Relaxed structures from a DFT study of MoOBr adsorbed on Mo/N-terminated β-Mo2N(001)

They can include metastable forms and reference structures, such as a clean host or a free molecule. Learned potentials proposed many of the starting structures, and made any amorphous part.

A slab (BrMo73N36O), relaxed in rev-vdW-DF2 with the first 72 atoms held:
111
Lattice="12.0037 0 0 -3.0009 9.0027 0 0 0 25" pbc="T T F"
Mo 1.511 1.5 6
Mo 7.512 1.5 6
Mo -1.49 4.501 6
Mo 4.511 4.501 6
Mo 1.51 7.502 6
Mo 7.512 7.502 6
N 0.01 0 6.094
N 6.012 0 6.094
N 3.011 3.001 6.094
N 9.013 3.001 6.094
N 0.01 6.002 6.094
N 6.012 6.002 6.094
Mo 4.511 1.5 6.188
Mo 10.513 1.5 6.188
Mo 1.511 4.501 6.188
Mo 7.512 4.501 6.188
Mo -1.49 7.502 6.188
Mo 4.511 7.502 6.188
Mo 3.011 0 7.997
Mo 9.013 0 7.997
Mo 0.01 3.001 7.997
Mo 6.012 3.001 7.997
Mo 3.011 6.002 7.997
Mo 9.013 6.002 7.997
N 1.511 1.5 8.091
N 7.512 1.5 8.091
N -1.49 4.501 8.091
N 4.511 4.501 8.091
N 1.51 7.502 8.091
N 7.512 7.502 8.091
Mo 0.01 0 8.185
Mo 6.012 0 8.185
Mo 3.011 3.001 8.185
Mo 9.013 3.001 8.185
Mo 0.01 6.002 8.185
Mo 6.012 6.002 8.185
Mo 4.511 1.5 9.993
Mo 10.513 1.5 9.993
Mo 1.511 4.501 9.993
Mo 7.512 4.501 9.993
Mo -1.49 7.502 9.993
Mo 4.511 7.502 9.993
N 3.011 0 10.088
N 9.013 0 10.088
N 0.01 3.001 10.088
N 6.012 3.001 10.088
N 3.011 6.002 10.088
N 9.013 6.002 10.088
Mo 1.511 1.5 10.182
Mo 7.512 1.5 10.182
Mo -1.49 4.501 10.182
Mo 4.511 4.501 10.182
Mo 1.51 7.502 10.182
Mo 7.512 7.502 10.182
Mo 0.01 0 11.99
Mo 6.012 0 11.99
Mo 3.011 3.001 11.99
Mo 9.013 3.001 11.99
Mo 0.01 6.002 11.99
Mo 6.012 6.002 11.99
N 4.511 1.5 12.084
N 10.513 1.5 12.084
N 1.511 4.501 12.084
N 7.512 4.501 12.084
N -1.49 7.502 12.084
N 4.511 7.502 12.084
Mo 3.011 0 12.178
Mo 9.013 0 12.178
Mo 0.01 3.001 12.178
Mo 6.012 3.001 12.178
Mo 3.011 6.002 12.178
Mo 9.013 6.002 12.178
N 3.013 2.998 14.022
N 0.004 6.01 14.039
N 11.997 0.013 14.05
Mo 1.512 1.526 14.128
N 9.011 3.006 14.057
Mo -1.478 4.512 14.141
Mo 4.497 4.49 14.129
N 6.012 6.002 14.055
Mo 1.511 7.478 14.146
N 3.022 8.992 14.054
Mo 4.511 1.482 14.249
Mo 7.524 1.493 14.164
Mo 10.465 1.468 14.242
Mo 1.517 4.498 14.242
Mo 4.553 7.541 14.243
Mo 7.498 7.512 14.162
Mo 7.513 4.507 14.268
Mo -1.502 7.527 14.251
Mo 3.003 0.003 15.971
Mo 6.011 0.028 16.046
Mo 9.007 0.004 15.989
Mo 6.024 3 15.972
Mo 8.993 6.013 15.976
Mo 9 8.99 16.043
Mo 2.998 3.01 16.137
Mo 8.985 2.994 16.054
Mo 0.118 3.13 16.122
Mo 2.894 5.886 16.119
Mo 0.024 5.994 16.104
Mo 6.028 6.018 16.053
N 4.566 4.501 16.25
N 1.489 1.462 16.257
N 10.441 4.516 16.254
N 1.516 7.562 16.268
N 7.517 1.49 16.357
N 7.495 7.523 16.353
Mo 1.549 4.456 17.933
O 2.816 3.175 18.154
Br -0.131 6.15 18.798

A slab (BrMo73N36O), relaxed in rev-vdW-DF2 with the first 72 atoms held:
111
Lattice="12.0037 0 0 -3.0009 9.0027 0 0 0 25" pbc="T T F"
Mo 1.511 1.5 6
Mo 7.512 1.5 6
Mo -1.49 4.501 6
Mo 4.511 4.501 6
Mo 1.51 7.502 6
Mo 7.512 7.502 6
N 0.01 0 6.094
N 6.012 0 6.094
N 3.011 3.001 6.094
N 9.013 3.001 6.094
N 0.01 6.002 6.094
N 6.012 6.002 6.094
Mo 4.511 1.5 6.188
Mo 10.513 1.5 6.188
Mo 1.511 4.501 6.188
Mo 7.512 4.501 6.188
Mo -1.49 7.502 6.188
Mo 4.511 7.502 6.188
Mo 3.011 0 7.997
Mo 9.013 0 7.997
Mo 0.01 3.001 7.997
Mo 6.012 3.001 7.997
Mo 3.011 6.002 7.997
Mo 9.013 6.002 7.997
N 1.511 1.5 8.091
N 7.512 1.5 8.091
N -1.49 4.501 8.091
N 4.511 4.501 8.091
N 1.51 7.502 8.091
N 7.512 7.502 8.091
Mo 0.01 0 8.185
Mo 6.012 0 8.185
Mo 3.011 3.001 8.185
Mo 9.013 3.001 8.185
Mo 0.01 6.002 8.185
Mo 6.012 6.002 8.185
Mo 4.511 1.5 9.993
Mo 10.513 1.5 9.993
Mo 1.511 4.501 9.993
Mo 7.512 4.501 9.993
Mo -1.49 7.502 9.993
Mo 4.511 7.502 9.993
N 3.011 0 10.088
N 9.013 0 10.088
N 0.01 3.001 10.088
N 6.012 3.001 10.088
N 3.011 6.002 10.088
N 9.013 6.002 10.088
Mo 1.511 1.5 10.182
Mo 7.512 1.5 10.182
Mo -1.49 4.501 10.182
Mo 4.511 4.501 10.182
Mo 1.51 7.502 10.182
Mo 7.512 7.502 10.182
Mo 0.01 0 11.99
Mo 6.012 0 11.99
Mo 3.011 3.001 11.99
Mo 9.013 3.001 11.99
Mo 0.01 6.002 11.99
Mo 6.012 6.002 11.99
N 4.511 1.5 12.084
N 10.513 1.5 12.084
N 1.511 4.501 12.084
N 7.512 4.501 12.084
N -1.49 7.502 12.084
N 4.511 7.502 12.084
Mo 3.011 0 12.178
Mo 9.013 0 12.178
Mo 0.01 3.001 12.178
Mo 6.012 3.001 12.178
Mo 3.011 6.002 12.178
Mo 9.013 6.002 12.178
N -0.006 6.021 14.047
N 0.006 0.003 14.05
Mo 1.507 1.527 14.135
N 2.997 3.01 14.056
N 9.01 2.997 14.054
N 6.024 5.978 14.05
Mo 1.533 7.506 14.137
N 3.024 8.99 14.056
Mo 4.512 1.5 14.237
Mo 7.505 1.48 14.156
Mo -1.505 4.512 14.153
Mo 4.497 4.485 14.156
Mo -1.546 7.458 14.248
Mo 7.523 7.492 14.153
Mo 10.513 1.502 14.258
Mo 1.511 4.519 14.251
Mo 7.558 4.536 14.255
Mo 4.511 7.483 14.252
Mo 11.977 0 16.043
Mo 0.012 3.004 15.977
Mo 6.034 3.014 16.05
Mo 9.057 3.01 16.048
Mo 0.02 5.963 16.036
Mo 3.011 6.007 15.98
Mo 6.012 6.047 16.04
Mo 9.017 6.005 15.979
Mo -0.006 8.997 16.045
Mo 6.015 9 15.981
Mo 5.908 0.104 16.125
Mo 3.124 2.908 16.123
N 1.45 1.53 16.263
N 7.583 1.482 16.268
N -1.493 4.518 16.346
N 4.512 4.56 16.271
N 1.521 7.453 16.269
N 7.525 7.494 16.346
Mo 4.46 1.451 17.863
O 3.182 0.18 18.056
Br 6.146 3.127 18.733
